Relaxed structures from a DFT study of the Ga vacancy at the As core of the 30° Shockley partial in GaAs (F-43m)

They can include metastable forms and reference structures, such as a clean host or a free molecule. Learned potentials proposed many of the starting structures, and made any amorphous part.

The defect in the dipole's cell (As288Ga287, charge +3), relaxed in r2SCAN:
575
Lattice="21.4436 -19.6645 0.9696 20.3312 19.6645 -0.8532 0 0 16.0337" pbc="T T T"
As 12.491 9.409 -0.355
Ga 28.718 10.212 -0.3
As 17.178 6.13 -0.182
As 24.142 6.116 -0.156
Ga 19.501 6.936 -0.153
Ga 26.449 6.927 -0.211
As 19.482 9.394 -0.168
As 26.42 9.379 -0.218
Ga 14.824 10.214 -0.233
Ga 21.8 10.202 -0.166
As 14.858 12.679 -0.207
Ga 24.125 13.471 -0.16
As 21.9 2.848 -0.071
Ga 17.233 3.675 -0.112
Ga 24.208 3.663 -0.099
As 21.812 12.662 -0.129
Ga 17.19 13.487 -0.138
As 24.165 15.931 -0.076
Ga 22.008 0.395 0.047
As 17.268 15.947 -0.047
Ga 19.602 16.777 -0.021
Ga 15.125 0.417 0.077
Ga 26.859 -2.863 0.241
As 12.839 -0.45 0.152
Ga 12.952 -2.913 0.266
As 29.295 -6.939 0.409
Ga 10.713 -6.299 0.449
As 10.724 -3.885 0.428
As 31.644 -3.588 0.399
Ga 31.623 -6.073 0.501
As 8.383 -7.019 0.576
Ga 6.158 -2.971 0.648
As 6.5 -0.54 0.813
Ga 34.001 -2.815 0.857
As 41.26 -0.425 1.117
Ga 4.149 0.433 1.112
Ga 38.962 0.417 1.168
As 4.281 2.879 1.246
As 34.175 -0.372 1.291
As 9.185 -0.602 1.433
Ga 6.661 3.579 1.406
As 6.666 6.084 1.419
Ga 34.493 3.746 1.501
As 34.53 6.187 1.537
Ga 8.986 6.923 1.579
Ga 11.327 10.252 1.624
As 11.347 2.856 1.718
As 32.195 2.983 1.673
As 13.666 6.128 1.73
Ga 29.905 6.989 1.666
As 29.889 9.429 1.685
Ga 13.7 3.667 1.813
Ga 27.674 3.672 1.848
As 27.618 6.129 1.786
Ga 15.999 6.939 1.808
Ga 22.979 6.927 1.848
As 15.993 9.4 1.784
As 22.952 9.382 1.836
Ga 18.319 10.21 1.834
Ga 25.261 10.186 1.795
As 25.256 12.638 1.829
As 18.412 2.857 1.912
As 25.375 2.851 1.91
Ga 20.728 3.666 1.921
As 20.666 6.12 1.859
As 18.343 12.671 1.869
Ga 20.664 13.487 1.885
As 23.206 -0.421 2.049
As 30.044 -0.414 1.954
Ga 11.524 0.441 2.035
Ga 25.51 0.397 2.01
As 20.731 15.945 1.974
Ga 23.051 16.778 1.963
As 16.232 -0.415 2.107
Ga 18.541 0.408 2.066
As 18.746 -16.785 2.212
Ga 21.063 -15.957 2.185
As 21.035 -3.683 2.189
Ga 16.384 -2.869 2.206
Ga 23.35 -2.874 2.195
As 21.116 -13.502 2.261
Ga 16.502 -12.666 2.312
Ga 23.44 -12.688 2.282
As 16.503 -10.217 2.332
As 23.454 -10.229 2.301
Ga 18.813 -9.403 2.293
Ga 25.781 -9.421 2.348
As 25.769 -6.959 2.315
As 18.785 -6.949 2.271
Ga 14.144 -6.151 2.337
Ga 21.099 -6.138 2.26
As 14.089 -3.695 2.285
As 28.051 -3.68 2.288
Ga 9.46 -2.952 2.308
Ga 30.374 -2.828 2.326
Ga 28.095 -6.139 2.385
Ga 32.173 0.643 2.382
As 30.449 -10.259 2.495
Ga 11.87 -9.437 2.454
As 11.849 -6.992 2.473
As 32.794 -6.933 2.54
Ga 7.223 -6.223 2.599
As 7.21 -3.784 2.669
Ga 35.136 -6.152 2.754
As 35.198 -3.69 2.842
Ga 37.555 -2.89 2.931
As 2.912 -0.428 3.025
Ga 0.613 0.426 3.034
As 37.808 -0.435 3.151
Ga 35.518 0.365 3.257
As 7.782 2.64 3.417
As 35.625 2.854 3.461
As 10.151 6.084 3.619
Ga 33.379 6.989 3.556
Ga 10.068 3.584 3.674
Ga 31.086 3.837 3.684
As 31.052 6.254 3.676
Ga 12.481 6.93 3.714
As 12.489 9.41 3.657
Ga 28.732 10.217 3.707
As 28.84 2.856 3.84
As 17.175 6.125 3.827
Ga 26.458 6.94 3.795
As 19.485 9.395 3.84
As 26.428 9.394 3.79
Ga 14.822 10.219 3.777
Ga 21.803 10.211 3.843
As 14.848 12.687 3.804
Ga 24.137 13.499 3.846
As 14.895 2.859 3.85
As 21.905 2.852 3.933
Ga 17.229 3.668 3.897
Ga 24.21 3.665 3.908
As 24.151 6.121 3.85
Ga 19.499 6.936 3.856
As 21.822 12.674 3.878
Ga 17.181 13.489 3.874
As 24.212 15.968 3.933
Ga 22.042 0.4 4.041
Ga 28.911 0.372 3.978
As 17.246 15.95 3.971
Ga 19.576 16.78 3.987
As 12.602 -0.423 4.131
As 19.742 -0.416 4.057
As 26.622 -0.425 4.057
Ga 14.969 0.411 4.053
As 22.208 -16.779 4.184
Ga 17.587 -15.96 4.227
Ga 24.546 -15.964 4.227
As 17.561 -3.686 4.206
As 24.528 -3.692 4.222
Ga 19.865 -2.869 4.181
As 17.646 -13.503 4.301
As 24.598 -13.503 4.288
Ga 19.958 -12.68 4.269
As 19.969 -10.224 4.295
Ga 15.348 -9.408 4.344
Ga 22.287 -9.41 4.298
As 15.32 -6.959 4.325
As 22.265 -6.954 4.274
Ga 17.624 -6.139 4.273
Ga 24.588 -6.148 4.302
Ga 12.889 -2.87 4.262
Ga 26.848 -2.871 4.257
Ga 26.934 -12.696 4.353
As 13.048 -10.239 4.426
As 26.955 -10.226 4.366
As 29.298 -6.93 4.416
Ga 10.649 -6.109 4.448
As 10.578 -3.619 4.418
As 31.661 -3.584 4.403
Ga 29.288 -9.408 4.471
Ga 31.63 -6.07 4.506
As 8.379 -6.997 4.587
Ga 6.171 -2.752 4.691
As 6.493 -0.261 4.682
Ga 34.043 -2.849 4.85
Ga 32.254 0.64 4.867
Ga 4.177 0.416 5.011
As 41.189 -0.418 5.125
Ga 38.892 0.418 5.203
As 34.385 -0.434 5.285
As 4.268 2.892 5.253
Ga 6.638 3.713 5.274
As 6.646 6.174 5.411
Ga 34.514 3.749 5.476
As 34.54 6.189 5.541
As 32.231 2.967 5.638
Ga 8.987 6.946 5.581
Ga 11.329 10.26 5.635
As 11.371 2.805 5.728
As 13.669 6.121 5.744
Ga 29.902 6.997 5.703
As 29.89 9.436 5.701
Ga 13.702 3.657 5.829
Ga 27.667 3.676 5.827
As 27.615 6.134 5.794
Ga 16 6.938 5.817
As 15.993 9.399 5.791
As 22.956 9.388 5.843
Ga 18.319 10.208 5.84
Ga 25.265 10.197 5.802
As 25.256 12.653 5.839
As 30.239 -0.356 5.948
As 18.421 2.858 5.915
As 25.369 2.852 5.918
Ga 20.735 3.668 5.926
As 20.672 6.122 5.866
Ga 22.984 6.932 5.852
As 18.342 12.668 5.873
Ga 20.662 13.489 5.887
Ga 23.038 16.793 5.941
As 16.249 -0.415 6.029
Ga 18.553 0.407 6.026
Ga 25.475 0.396 6.048
As 20.723 15.948 5.972
As 23.181 -0.424 6.073
As 18.726 -16.783 6.223
Ga 21.045 -15.95 6.192
As 14.088 -3.698 6.246
As 21.031 -3.684 6.201
Ga 16.383 -2.867 6.19
Ga 23.345 -2.875 6.206
Ga 11.58 0.394 6.25
As 21.11 -13.495 6.27
Ga 16.509 -12.664 6.316
Ga 23.433 -12.675 6.286
As 16.506 -10.215 6.341
As 23.453 -10.218 6.309
Ga 18.815 -9.402 6.302
As 18.785 -6.949 6.282
As 25.777 -6.946 6.322
Ga 14.148 -6.153 6.324
Ga 21.098 -6.138 6.271
As 28.075 -3.658 6.293
Ga 30.404 -2.791 6.326
Ga 11.872 -9.436 6.422
Ga 25.781 -9.409 6.358
As 11.85 -6.99 6.399
Ga 28.106 -6.123 6.393
As 30.45 -10.241 6.505
As 32.791 -6.926 6.552
Ga 7.216 -6.183 6.596
Ga 9.513 -2.979 6.576
As 7.211 -3.728 6.667
Ga 35.132 -6.148 6.775
As 35.182 -3.684 6.878
As 2.871 -0.406 6.943
Ga 7.289 0.442 6.889
Ga 37.532 -2.876 6.952
Ga 0.589 0.433 7.006
As 9.475 -0.592 7.23
As 37.724 -0.415 7.203
Ga 35.422 0.44 7.342
As 7.746 2.857 7.332
As 35.605 2.9 7.48
Ga 10.128 3.604 7.649
As 10.149 6.089 7.621
Ga 33.375 6.989 7.559
Ga 31.088 3.719 7.673
As 31.073 6.172 7.672
Ga 12.48 6.938 7.719
As 12.491 9.413 7.664
Ga 28.717 10.227 7.707
As 28.813 2.878 7.839
As 17.187 6.136 7.835
Ga 26.451 6.931 7.804
As 19.483 9.396 7.848
As 26.423 9.386 7.797
Ga 14.825 10.216 7.784
As 14.855 12.68 7.81
Ga 28.996 0.431 7.916
As 21.902 2.85 7.944
As 14.937 2.858 7.855
Ga 17.248 3.683 7.902
Ga 24.209 3.665 7.917
As 24.144 6.12 7.86
Ga 19.507 6.941 7.863
Ga 21.799 10.207 7.851
As 21.804 12.664 7.886
Ga 17.185 13.488 7.878
Ga 24.112 13.483 7.854
As 24.14 15.938 7.933
As 26.691 -0.412 8.036
As 17.256 15.948 7.969
Ga 19.584 16.782 7.991
As 12.948 -0.452 8.122
As 19.701 -0.414 8.068
Ga 15.192 0.417 8.056
Ga 22.007 0.395 8.057
As 22.194 -16.774 8.187
Ga 17.583 -15.954 8.243
Ga 24.525 -15.941 8.202
As 17.546 -3.681 8.208
As 24.536 -3.683 8.229
Ga 19.853 -2.866 8.187
As 17.643 -13.498 8.313
As 24.586 -13.487 8.296
Ga 19.956 -12.677 8.281
As 19.97 -10.22 8.305
Ga 22.287 -9.405 8.31
As 15.307 -6.957 8.329
As 22.269 -6.949 8.284
Ga 17.614 -6.137 8.28
Ga 24.591 -6.141 8.311
Ga 12.976 -2.911 8.276
Ga 26.858 -2.862 8.259
Ga 26.919 -12.68 8.371
As 13.031 -10.226 8.425
As 26.951 -10.216 8.38
Ga 15.339 -9.411 8.35
As 29.295 -6.928 8.427
As 10.747 -3.89 8.438
As 31.647 -3.582 8.417
Ga 29.285 -9.404 8.484
Ga 10.724 -6.3 8.453
Ga 31.625 -6.068 8.52
As 8.385 -6.996 8.577
Ga 6.099 -2.885 8.704
Ga 34.005 -2.812 8.876
As 6.135 -0.414 8.859
Ga 3.903 0.45 9.01
As 41.225 -0.418 9.125
Ga 38.938 0.416 9.187
As 4.218 2.893 9.245
As 34.191 -0.37 9.316
Ga 6.582 3.695 9.313
As 6.635 6.153 9.418
Ga 34.496 3.745 9.519
As 34.531 6.188 9.552
Ga 8.981 6.936 9.589
Ga 11.327 10.258 9.642
As 11.42 2.817 9.705
As 32.198 2.984 9.689
As 13.683 6.135 9.744
Ga 29.905 6.986 9.675
As 29.891 9.426 9.688
As 9.575 -0.621 9.754
Ga 13.734 3.677 9.819
As 27.618 6.128 9.801
Ga 16.008 6.947 9.824
As 15.996 9.406 9.801
Ga 18.32 10.213 9.85
Ga 25.264 10.196 9.809
As 25.261 12.648 9.837
As 18.422 2.858 9.928
As 25.374 2.85 9.926
Ga 20.734 3.669 9.937
Ga 27.674 3.67 9.863
As 20.671 6.123 9.876
Ga 22.983 6.932 9.865
As 22.955 9.386 9.851
As 18.338 12.672 9.886
Ga 20.657 13.486 9.9
As 30.05 -0.411 9.971
Ga 25.504 0.396 10.028
As 20.711 15.944 9.989
Ga 23.024 16.774 9.965
As 16.269 -0.414 10.112
As 23.198 -0.422 10.066
Ga 11.755 0.401 10.058
Ga 18.564 0.408 10.079
As 18.731 -16.785 10.23
Ga 21.042 -15.949 10.199
As 21.03 -3.682 10.205
Ga 16.404 -2.868 10.217
Ga 23.346 -2.875 10.212
As 21.107 -13.495 10.281
Ga 16.504 -12.667 10.33
Ga 23.426 -12.675 10.3
As 16.502 -10.216 10.348
As 23.449 -10.219 10.322
Ga 18.812 -9.402 10.311
As 25.767 -6.951 10.335
As 18.782 -6.947 10.287
Ga 14.157 -6.162 10.346
Ga 21.096 -6.137 10.279
As 14.115 -3.708 10.289
As 28.052 -3.676 10.306
Ga 30.375 -2.826 10.346
Ga 25.774 -9.409 10.372
Ga 28.094 -6.134 10.406
Ga 9.551 -3.015 10.371
Ga 32.182 0.643 10.402
As 30.449 -10.251 10.514
Ga 11.879 -9.456 10.459
As 11.867 -7.017 10.468
As 32.795 -6.929 10.558
Ga 7.231 -6.208 10.601
As 7.25 -3.764 10.646
Ga 7.501 0.427 10.719
Ga 35.137 -6.149 10.774
As 35.201 -3.687 10.863
Ga 37.557 -2.888 10.954
As 2.821 -0.426 11.01
Ga 0.549 0.426 11.062
As 37.823 -0.434 11.189
Ga 35.531 0.365 11.288
As 7.797 2.828 11.304
As 35.625 2.856 11.482
Ga 10.169 3.59 11.636
As 10.161 6.077 11.622
Ga 33.38 6.988 11.573
Ga 31.086 3.838 11.699
As 31.051 6.255 11.69
Ga 12.487 6.935 11.722
As 12.493 9.411 11.671
Ga 28.734 10.201 11.712
As 17.18 6.128 11.843
Ga 26.456 6.937 11.81
As 26.427 9.388 11.803
Ga 14.823 10.222 11.794
As 14.851 12.689 11.823
As 14.917 2.857 11.865
As 28.84 2.855 11.857
Ga 17.239 3.672 11.912
Ga 24.209 3.663 11.926
As 24.15 6.118 11.867
Ga 19.501 6.936 11.872
As 19.483 9.394 11.856
Ga 21.8 10.205 11.859
As 21.814 12.664 11.892
Ga 17.183 13.491 11.894
Ga 24.128 13.476 11.859
As 24.184 15.936 11.932
Ga 28.911 0.373 11.995
As 21.903 2.85 11.953
As 17.251 15.952 11.994
Ga 19.583 16.78 12.012
As 19.735 -0.415 12.088
As 26.621 -0.425 12.073
Ga 15.055 0.41 12.085
Ga 22.037 0.398 12.065
As 22.185 -16.778 12.199
Ga 24.514 -15.946 12.218
As 17.563 -3.684 12.228
As 24.525 -3.693 12.242
Ga 19.866 -2.868 12.202
As 12.746 -0.445 12.159
Ga 17.586 -15.961 12.252
As 17.644 -13.503 12.323
As 24.585 -13.492 12.307
Ga 19.956 -12.681 12.294
As 19.966 -10.223 12.317
Ga 22.284 -9.41 12.323
As 15.319 -6.96 12.347
As 22.263 -6.953 12.295
Ga 17.624 -6.138 12.294
Ga 24.585 -6.149 12.326
Ga 12.945 -2.895 12.281
Ga 26.845 -2.871 12.275
Ga 26.918 -12.683 12.378
As 13.047 -10.241 12.445
As 26.952 -10.221 12.389
Ga 15.347 -9.41 12.363
As 29.299 -6.93 12.434
As 10.658 -3.717 12.429
As 31.663 -3.583 12.422
Ga 29.286 -9.404 12.49
Ga 10.682 -6.182 12.457
Ga 31.63 -6.068 12.525
As 8.39 -7.022 12.58
Ga 6.168 -2.917 12.694
As 6.379 -0.45 12.74
Ga 34.044 -2.848 12.871
Ga 32.255 0.641 12.889
Ga 4.089 0.419 12.957
As 41.223 -0.423 13.193
As 4.256 2.873 13.234
As 34.387 -0.434 13.307
Ga 38.916 0.415 13.251
Ga 6.606 3.671 13.314
As 6.651 6.134 13.41
Ga 34.513 3.751 13.497
As 34.537 6.191 13.563
Ga 8.988 6.933 13.589
Ga 11.327 10.256 13.649
As 11.379 2.791 13.733
As 32.23 2.968 13.657
Ga 29.901 6.996 13.72
As 29.887 9.432 13.718
Ga 13.707 3.656 13.832
Ga 27.667 3.676 13.844
As 13.67 6.119 13.755
As 27.613 6.131 13.811
Ga 15.999 6.938 13.831
As 15.995 9.4 13.807
Ga 25.26 10.181 13.819
As 25.369 2.85 13.936
As 18.415 2.856 13.938
Ga 20.73 3.664 13.946
As 20.667 6.118 13.883
Ga 22.981 6.924 13.87
As 22.951 9.378 13.859
Ga 18.321 10.209 13.857
As 25.253 12.63 13.851
As 18.35 12.671 13.892
Ga 20.671 13.489 13.907
As 30.239 -0.357 13.966
As 20.745 15.952 13.992
Ga 23.073 16.778 13.966
As 16.244 -0.416 14.095
As 23.18 -0.424 14.094
Ga 18.55 0.405 14.071
Ga 25.474 0.395 14.065
As 18.731 -16.785 14.247
Ga 21.05 -15.958 14.219
As 21.03 -3.684 14.222
Ga 16.393 -2.869 14.221
Ga 23.344 -2.876 14.225
Ga 11.636 0.377 14.199
As 21.111 -13.502 14.295
Ga 16.507 -12.663 14.337
Ga 23.434 -12.684 14.316
As 23.455 -10.225 14.333
Ga 18.812 -9.401 14.323
As 25.778 -6.955 14.345
As 18.782 -6.948 14.303
Ga 21.096 -6.138 14.292
As 14.1 -3.703 14.286
As 28.074 -3.661 14.31
Ga 30.401 -2.791 14.342
As 16.503 -10.214 14.363
Ga 11.873 -9.448 14.449
Ga 25.784 -9.42 14.386
As 11.856 -7.007 14.436
Ga 14.15 -6.158 14.352
Ga 28.105 -6.126 14.411
As 30.45 -10.255 14.517
Ga 9.539 -3.084 14.519
As 32.791 -6.931 14.568
Ga 7.231 -6.263 14.606
As 7.243 -3.835 14.658
Ga 35.131 -6.149 14.793
Ga 7.389 0.422 14.792
As 35.185 -3.686 14.897
Ga 37.536 -2.879 14.973
As 9.528 -0.682 14.983
As 3.044 -0.431 15.027
Ga 0.695 0.413 15.073
As 37.726 -0.418 15.232
As 7.756 2.821 15.34
Ga 35.423 0.441 15.364
As 35.606 2.9 15.5
As 10.146 6.083 15.631
Ga 33.371 6.992 15.582
Ga 10.13 3.6 15.651
Ga 31.086 3.722 15.69
As 31.069 6.174 15.692
Ga 12.477 6.933 15.73
Ga 28.996 0.432 15.931
As 14.908 2.856 15.879
As 28.812 2.878 15.857
As 19.701 -0.415 16.1
As 26.692 -0.413 16.052
As 22.225 -16.788 16.207
Ga 24.557 -15.976 16.23
As 17.546 -3.681 16.238
As 24.537 -3.685 16.246
Ga 19.853 -2.868 16.212
Ga 17.587 -15.955 16.264
As 17.643 -13.499 16.332
As 24.605 -13.516 16.316
Ga 19.957 -12.679 16.301
As 19.971 -10.223 16.323
Ga 22.289 -9.409 16.329
As 22.27 -6.952 16.301
Ga 17.612 -6.137 16.303
Ga 24.592 -6.143 16.328
Ga 26.945 -12.732 16.399
As 26.961 -10.253 16.402
Ga 15.335 -9.408 16.373
As 15.304 -6.955 16.359
As 13.027 -10.223 16.457
Ga 29.287 -9.416 16.498
